Relaxed structures: Fm-3m TiN(100) on Pmn21 Cu2ZnSiS4(010)

10 cells of TiN(100) on 2 of Cu2ZnSiS4(010), with [011] along [001]; the film is strained by +1.9% and −2.7% in the plane and +0.3% along its normal. The learned potential PET-MAD placed the film on the substrate, for up to three pairs of terminations. DFT then relaxed up to 6 Å on each side of the interface, with the rest of the substrate held and the rest of the film rigid, and the same atoms of each slab alone.

The interface (24 Cu, 60 N, 48 S, 12 Si, 60 Ti and 12 Zn atoms), relaxed in r2SCAN+rVV10:
216
Lattice="6.0986 0 0 0 14.566 0 0 0 44.8" pbc="T T F"
S 0.712 1.728 7.299
S 0.714 5.562 7.298
S 0.712 9.011 7.299
S 0.714 12.845 7.298
Cu 2.787 1.819 7.989
Cu 2.786 5.462 7.992
Cu 2.787 9.102 7.989
Cu 2.786 12.745 7.992
S 4.014 0 8.318
S 4.014 7.283 8.318
Si 0.075 0.003 8.383
Si 0.075 7.286 8.383
Zn 0.134 3.647 8.521
Zn 0.134 10.93 8.521
S 3.852 3.641 8.661
S 3.852 10.924 8.661
S 0.755 0.004 10.433
S 0.755 7.287 10.433
Zn 3.095 0.002 10.479
Zn 3.095 7.285 10.479
S 0.959 3.643 10.703
Si 3.098 3.643 10.661
S 0.959 10.926 10.703
Si 3.098 10.927 10.661
Cu 6.093 1.79 11.617
Cu 6.092 5.499 11.615
Cu 6.093 9.073 11.617
Cu 6.092 12.782 11.615
S 3.828 1.901 11.68
S 3.828 5.387 11.679
S 3.828 9.184 11.68
S 3.828 12.67 11.679
S 0.771 1.729 13.778
Cu 3.031 1.84 13.822
Cu 3.031 5.443 13.822
S 0.771 5.554 13.778
S 0.771 9.012 13.778
Cu 3.031 9.123 13.822
Cu 3.031 12.726 13.822
S 0.771 12.837 13.778
Si 0.045 0 14.824
S 4.003 0 14.761
Si 0.045 7.283 14.824
S 4.003 7.283 14.761
Zn 0.037 3.642 14.943
Zn 0.037 10.925 14.943
S 3.802 3.642 14.992
S 3.802 10.925 14.992
S 0.752 0 16.838
S 0.752 7.283 16.838
Zn 3.087 0 16.887
Zn 3.087 7.283 16.887
Si 3.094 3.642 17.006
Si 3.094 10.925 17.006
S 0.954 3.642 17.069
S 0.954 10.925 17.069
Cu 6.08 1.802 18.008
Cu 6.08 5.481 18.008
Cu 6.08 9.085 18.008
Cu 6.08 12.764 18.008
S 3.82 1.912 18.052
S 3.82 5.37 18.052
S 3.82 9.195 18.052
S 3.82 12.653 18.052
S 0.74 1.733 20.185
Cu 3.001 1.811 20.196
Cu 2.986 5.44 20.165
S 0.744 5.519 20.176
S 0.743 9.048 20.176
Cu 2.986 9.126 20.165
S 0.74 12.834 20.185
Cu 3.001 12.755 20.196
S 3.994 7.283 21.011
Si 0.017 0.001 21.237
S 3.974 0 21.181
Si 0.025 7.283 21.157
S 3.761 3.654 21.297
S 3.76 10.912 21.298
Zn 6.097 3.614 21.417
Zn 6.096 10.952 21.417
Zn 3.076 7.284 23.102
S 0.761 7.284 23.191
S 0.779 0.001 23.268
Zn 3.098 0.001 23.335
Si 3.084 3.684 23.318
Si 3.084 10.884 23.319
S 0.957 3.475 23.564
S 0.957 11.093 23.565
Cu 6.007 5.363 23.901
Cu 6.007 9.204 23.898
S 3.872 2.007 24.312
S 3.836 5.458 24.268
S 3.836 9.11 24.269
S 3.872 12.561 24.313
Cu 6.016 1.364 24.868
Cu 6.019 13.199 24.866
N 5.588 1.452 26.82
N 5.563 7.285 26.837
N 5.588 13.117 26.82
N 2.508 1.445 26.946
N 2.49 4.358 26.889
N 5.569 4.364 26.868
Ti 4.017 5.807 26.946
N 2.489 7.285 26.855
Ti 4.017 8.763 26.946
N 2.49 10.211 26.889
N 5.569 10.206 26.868
N 2.509 13.124 26.945
Ti 1.059 0.001 27.024
Ti 1.012 2.946 27.017
Ti 4.011 2.888 26.978
Ti 0.98 5.836 27.008
Ti 0.98 8.734 27.008
Ti 1.012 11.623 27.017
Ti 4.012 11.681 26.978
Ti 4.018 0.002 27.051
N 0.986 0.002 29.004
N 4.046 0.002 29.016
Ti 5.563 1.467 29.032
N 0.986 2.922 28.995
N 4.04 2.915 28.998
Ti 2.534 4.371 29.028
Ti 5.535 4.377 29.019
N 0.98 5.832 28.981
N 4.032 5.828 28.981
Ti 2.533 7.285 29.017
Ti 5.524 7.285 29.01
N 0.98 8.738 28.981
N 4.032 8.741 28.981
Ti 2.534 10.199 29.028
Ti 5.535 10.192 29.019
N 0.986 11.647 28.995
N 4.04 11.655 28.998
Ti 5.563 13.102 29.032
Ti 2.523 1.46 29.059
Ti 2.523 13.109 29.059
Ti 0.987 0.002 31.111
Ti 4.04 0.002 31.093
N 5.56 1.46 31.136
Ti 0.985 2.92 31.096
Ti 4.036 2.917 31.087
N 2.508 4.375 31.142
N 5.559 4.375 31.137
Ti 0.984 5.831 31.09
Ti 4.031 5.829 31.082
N 2.507 7.285 31.135
N 5.559 7.285 31.131
Ti 0.984 8.738 31.09
Ti 4.031 8.74 31.082
N 2.508 10.195 31.142
N 5.559 10.195 31.137
Ti 0.985 11.65 31.096
Ti 4.036 11.653 31.087
N 5.56 13.11 31.136
N 2.51 1.461 31.155
N 2.51 13.109 31.155
N 0.987 0.001 33.216
N 4.036 0.001 33.216
Ti 2.509 1.459 33.245
Ti 5.558 1.459 33.245
N 0.987 2.915 33.216
N 4.036 2.915 33.216
Ti 2.509 4.372 33.245
Ti 5.558 4.372 33.245
N 0.987 5.828 33.216
N 4.036 5.828 33.216
Ti 2.509 7.285 33.245
Ti 5.558 7.285 33.245
N 0.987 8.741 33.216
N 4.036 8.741 33.216
Ti 2.509 10.199 33.245
Ti 5.558 10.199 33.245
N 0.987 11.654 33.216
N 4.036 11.654 33.216
Ti 2.509 13.112 33.245
Ti 5.558 13.112 33.245
Ti 0.985 0.001 35.328
Ti 4.034 0.001 35.328
N 2.511 1.458 35.347
N 5.561 1.458 35.347
Ti 0.985 2.914 35.328
Ti 4.034 2.914 35.328
N 2.511 4.371 35.347
N 5.561 4.371 35.347
Ti 0.985 5.827 35.328
Ti 4.034 5.827 35.328
N 2.511 7.284 35.347
N 5.561 7.284 35.347
Ti 0.985 8.741 35.328
Ti 4.034 8.741 35.328
N 2.511 10.197 35.347
N 5.561 10.197 35.347
Ti 0.985 11.654 35.328
Ti 4.034 11.654 35.328
N 2.511 13.11 35.347
N 5.561 13.11 35.347
Ti 2.511 1.457 37.332
Ti 5.561 1.457 37.332
Ti 2.511 4.37 37.332
Ti 5.561 4.37 37.332
Ti 2.511 7.284 37.332
Ti 5.561 7.284 37.332
Ti 2.511 10.197 37.332
Ti 5.561 10.197 37.332
Ti 2.511 13.11 37.332
Ti 5.561 13.11 37.332
N 0.988 0.002 37.516
N 4.038 0.002 37.516
N 0.988 2.916 37.516
N 4.038 2.916 37.516
N 0.988 5.829 37.516
N 4.038 5.829 37.516
N 0.988 8.742 37.516
N 4.038 8.742 37.516
N 0.988 11.655 37.516
N 4.038 11.655 37.516

The slab of Pmn21 Cu2ZnSiS4(010) alone (24 Cu, 48 S, 12 Si and 12 Zn atoms), relaxed in r2SCAN+rVV10:
96
Lattice="6.0986 0 0 0 14.566 0 0 0 30.24" pbc="T T F"
S 0.712 1.728 6.504
S 0.714 5.562 6.503
S 0.712 9.011 6.504
S 0.714 12.845 6.503
Cu 2.787 1.819 7.194
Cu 2.786 5.462 7.197
Cu 2.787 9.102 7.194
Cu 2.786 12.745 7.197
S 4.014 0 7.523
S 4.014 7.283 7.523
Si 0.075 0.003 7.588
Si 0.075 7.286 7.588
Zn 0.134 3.647 7.726
Zn 0.134 10.93 7.726
S 3.852 3.641 7.865
S 3.852 10.924 7.865
S 0.755 0.004 9.638
S 0.755 7.287 9.638
Zn 3.095 0.002 9.684
Zn 3.095 7.285 9.684
S 0.959 3.643 9.908
Si 3.098 3.643 9.866
S 0.959 10.926 9.908
Si 3.098 10.927 9.866
Cu 6.093 1.79 10.822
Cu 6.092 5.499 10.82
Cu 6.093 9.073 10.822
Cu 6.092 12.782 10.82
S 3.828 1.901 10.885
S 3.828 5.387 10.884
S 3.828 9.184 10.885
S 3.828 12.67 10.884
S 0.771 1.729 12.983
Cu 3.031 1.84 13.026
Cu 3.031 5.443 13.026
S 0.771 5.554 12.983
S 0.771 9.012 12.983
Cu 3.031 9.123 13.026
Cu 3.031 12.726 13.026
S 0.771 12.837 12.983
Si 0.045 0 14.029
S 4.003 0 13.966
Si 0.045 7.283 14.029
S 4.003 7.283 13.966
Zn 0.037 3.642 14.148
Zn 0.037 10.925 14.148
S 3.802 3.642 14.197
S 3.802 10.925 14.197
S 0.752 0 16.043
S 0.752 7.283 16.043
Zn 3.087 0 16.092
Zn 3.087 7.283 16.092
Si 3.094 3.642 16.21
Si 3.094 10.925 16.21
S 0.954 3.642 16.274
S 0.954 10.925 16.274
Cu 6.08 1.802 17.213
Cu 6.08 5.481 17.213
Cu 6.08 9.085 17.213
Cu 6.08 12.764 17.213
S 3.82 1.912 17.257
S 3.82 5.37 17.257
S 3.82 9.195 17.257
S 3.82 12.653 17.257
S 0.778 1.743 19.358
Cu 3.039 1.845 19.418
Cu 3.04 5.435 19.418
S 0.778 5.538 19.358
S 0.778 9.026 19.358
Cu 3.039 9.128 19.418
Cu 3.04 12.718 19.418
S 0.778 12.821 19.358
S 4.01 -0.001 20.342
S 4.01 7.282 20.342
Si 0.052 -0.001 20.378
Si 0.052 7.282 20.378
Zn 0.037 3.64 20.561
S 3.8 3.64 20.602
Zn 0.037 10.924 20.561
S 3.8 10.923 20.602
S 0.804 7.281 22.387
S 0.804 14.564 22.387
Zn 3.176 0 22.515
Zn 3.176 7.283 22.515
S 0.972 3.639 22.713
Si 3.141 3.641 22.652
S 0.972 10.922 22.713
Si 3.141 10.924 22.652
Cu 5.862 1.825 23.081
Cu 5.863 5.453 23.079
Cu 5.862 9.108 23.081
Cu 5.863 12.736 23.079
S 3.771 1.909 23.732
S 3.772 5.373 23.731
S 3.771 9.193 23.732
S 3.772 12.656 23.731

The strained slab of Fm-3m TiN(100) alone (60 N and 60 Ti atoms), relaxed in r2SCAN+rVV10:
120
Lattice="6.0986 0 0 0 14.566 0 0 0 24" pbc="T T F"
N 2.507 1.46 6.674
N 5.556 1.46 6.674
N 2.507 4.373 6.674
N 5.556 4.374 6.674
N 2.507 7.287 6.674
N 5.556 7.287 6.674
N 2.507 10.2 6.674
N 5.556 10.2 6.674
N 2.507 13.113 6.674
N 5.556 13.113 6.674
Ti 0.983 0.004 6.848
Ti 4.032 0.004 6.848
Ti 0.982 2.917 6.848
Ti 4.032 2.917 6.848
Ti 0.982 5.83 6.848
Ti 4.032 5.83 6.848
Ti 0.982 8.743 6.848
Ti 4.032 8.743 6.848
Ti 0.982 11.656 6.848
Ti 4.032 11.656 6.848
N 0.982 0.004 8.821
N 4.032 0.004 8.821
N 0.982 2.917 8.821
N 4.032 2.917 8.821
N 0.982 5.83 8.821
N 4.032 5.83 8.821
N 0.983 8.743 8.821
N 4.032 8.743 8.821
N 0.982 11.657 8.821
N 4.032 11.656 8.821
Ti 2.507 1.46 8.867
Ti 5.556 1.461 8.867
Ti 2.507 4.374 8.867
Ti 5.556 4.374 8.867
Ti 2.507 7.287 8.867
Ti 5.556 7.287 8.867
Ti 2.507 10.2 8.867
Ti 5.557 10.2 8.867
Ti 2.507 13.113 8.867
Ti 5.556 13.113 8.867
Ti 0.983 0.004 10.912
Ti 4.032 0.004 10.912
Ti 0.982 2.917 10.912
Ti 4.032 2.917 10.912
Ti 0.983 5.83 10.912
Ti 4.032 5.83 10.912
Ti 0.982 8.744 10.912
Ti 4.032 8.744 10.912
Ti 0.982 11.656 10.912
Ti 4.032 11.657 10.912
N 2.507 1.461 10.974
N 5.557 1.46 10.973
N 2.507 4.374 10.974
N 5.557 4.374 10.974
N 2.507 7.287 10.974
N 5.556 7.287 10.973
N 2.507 10.2 10.974
N 5.556 10.2 10.974
N 2.507 13.113 10.974
N 5.557 13.113 10.974
N 0.984 0.004 13.045
N 4.033 0.004 13.045
N 0.984 2.917 13.045
N 4.033 2.917 13.045
N 0.984 5.83 13.045
N 4.033 5.83 13.045
N 0.984 8.743 13.045
N 4.033 8.743 13.045
N 0.984 11.656 13.045
N 4.033 11.656 13.045
Ti 2.506 1.461 13.074
Ti 5.555 1.461 13.074
Ti 2.506 4.375 13.074
Ti 5.555 4.375 13.074
Ti 2.506 7.288 13.074
Ti 5.555 7.288 13.074
Ti 2.506 10.201 13.074
Ti 5.555 10.201 13.074
Ti 2.506 13.114 13.074
Ti 5.555 13.114 13.074
Ti 0.982 0.003 15.158
Ti 4.031 0.003 15.158
N 2.509 1.46 15.177
N 5.558 1.46 15.177
Ti 0.982 2.917 15.158
Ti 4.031 2.917 15.158
N 2.509 4.373 15.177
N 5.558 4.373 15.177
Ti 0.982 5.83 15.158
Ti 4.031 5.83 15.158
N 2.509 7.286 15.177
N 5.558 7.286 15.177
Ti 0.982 8.743 15.158
Ti 4.031 8.743 15.158
N 2.509 10.2 15.177
N 5.558 10.2 15.177
Ti 0.982 11.656 15.158
Ti 4.031 11.656 15.158
N 2.509 13.113 15.177
N 5.558 13.113 15.177
Ti 2.509 1.46 17.161
Ti 5.558 1.46 17.161
Ti 2.509 4.373 17.161
Ti 5.558 4.373 17.161
Ti 2.509 7.286 17.161
Ti 5.558 7.286 17.161
Ti 2.509 10.199 17.161
Ti 5.558 10.199 17.161
Ti 2.509 13.112 17.161
Ti 5.558 13.112 17.161
N 0.986 0.005 17.346
N 4.035 0.005 17.346
N 0.986 2.918 17.346
N 4.035 2.918 17.346
N 0.986 5.831 17.346
N 4.035 5.831 17.346
N 0.986 8.744 17.346
N 4.035 8.744 17.346
N 0.986 11.657 17.346
N 4.035 11.657 17.346
